Relaxed surfaces of NbMnMg4N6 (C2)

Miller indices refer to the conventional cell with roughly a = 5.3 Å, b = 9.1 Å, c = 5.3 Å, beta = 109.3°. A slab's termination, or an adsorbate's site, needn't be the most stable one. Unless it was free, the lattice is the bulk crystal's, which may come from another functional.

A (10-1) slab with Cl added as an adsorbate (1 Cl, 16 Mg, 4 Mn, 24 N and 4 Nb atoms, net moment 7 μB), relaxed in r2SCAN with the first 24 atoms held:
49
Lattice="6.0986 0 0 0 9.0977 0 0 0 21.4688" pbc="T T F"
N 4.993 2.684 6.034
N 1.16 0.182 6.113
Mg 0.076 4.512 6.143
N 4.664 6.116 6.088
Mg 2.961 1.477 6.181
Mg 3.068 4.759 6.206
N 1.52 6.205 6.233
N 1.768 3.147 6.273
Mg 3.099 7.562 6.32
N 4.547 9.093 6.346
Nb 0.013 7.427 6.397
Mn 5.797 1.259 6.48
Nb 1.571 3.147 8.187
N 6.027 1.483 8.26
N 0.049 7.454 8.338
Mg 1.482 0.012 8.433
Mg 4.564 3.017 8.437
N 0.061 4.486 8.362
N 2.989 4.625 8.387
Mg 4.568 5.994 8.437
N 2.951 1.574 8.527
Mn 1.616 6.121 8.464
N 2.944 7.494 8.464
Mg 4.417 9.076 8.509
Mg 0.138 4.509 10.43
N 1.564 6.13 10.387
Mn 2.863 1.576 10.515
N 1.555 2.945 10.525
Mg 3.013 4.561 10.546
Mg 6.024 7.584 10.501
N 1.487 0.079 10.593
Mg 6.019 1.456 10.562
N 4.409 9.013 10.647
N 4.437 2.905 10.656
N 4.613 6.034 10.709
Nb 2.856 7.683 10.842
Mn 4.925 5.736 12.427
N 0.066 4.612 12.525
Nb 4.449 2.847 12.594
N 2.611 7.701 12.745
Mg 1.396 0.231 12.782
N 2.955 1.665 12.76
N 5.899 1.56 12.915
N 3.526 4.79 12.881
Mg 4.364 9.037 12.866
Mg 1.359 3.007 12.981
N 5.456 7.153 13.061
Mg 1.724 5.946 13.36
Cl 1.446 4.278 15.128

A (10-1) slab (16 Mg, 4 Mn, 24 N and 4 Nb atoms, net moment 8 μB), relaxed in r2SCAN with the first 24 atoms held:
48
Lattice="6.0986 0 0 0 9.0977 0 0 0 21.4688" pbc="T T F"
N 4.993 2.684 6.034
N 1.16 0.182 6.113
Mg 0.076 4.512 6.143
N 4.664 6.116 6.088
Mg 2.961 1.477 6.181
Mg 3.068 4.759 6.206
N 1.52 6.205 6.233
N 1.768 3.147 6.273
Mg 3.099 7.562 6.32
N 4.547 9.093 6.346
Nb 0.013 7.427 6.397
Mn 5.797 1.259 6.48
Nb 1.571 3.147 8.187
N 6.027 1.483 8.26
N 0.049 7.454 8.338
Mg 1.482 0.012 8.433
Mg 4.564 3.017 8.437
N 0.061 4.486 8.362
N 2.989 4.625 8.387
Mg 4.568 5.994 8.437
N 2.951 1.574 8.527
Mn 1.616 6.121 8.464
N 2.944 7.494 8.464
Mg 4.417 9.076 8.509
N 1.546 6.123 10.442
Mg 6.028 1.445 10.53
Mn 2.881 1.572 10.506
N 1.555 2.945 10.506
Mg 0.08 4.527 10.46
Mg 3.015 4.561 10.535
Mg 6.033 7.564 10.532
N 1.508 0.076 10.582
N 4.45 2.905 10.631
N 4.437 9.034 10.607
N 4.569 6.031 10.707
Nb 2.928 7.696 10.78
Mn 4.797 5.807 12.489
Nb 4.487 2.877 12.572
Mg 1.398 3.011 12.649
N 6.05 4.542 12.623
N 2.978 1.656 12.732
N 2.73 7.695 12.694
Mg 1.429 0.207 12.762
Mg 1.533 6.028 12.788
Mg 4.423 9.059 12.826
N 5.933 1.566 12.88
N 3.339 4.732 12.854
N 5.605 7.231 12.935
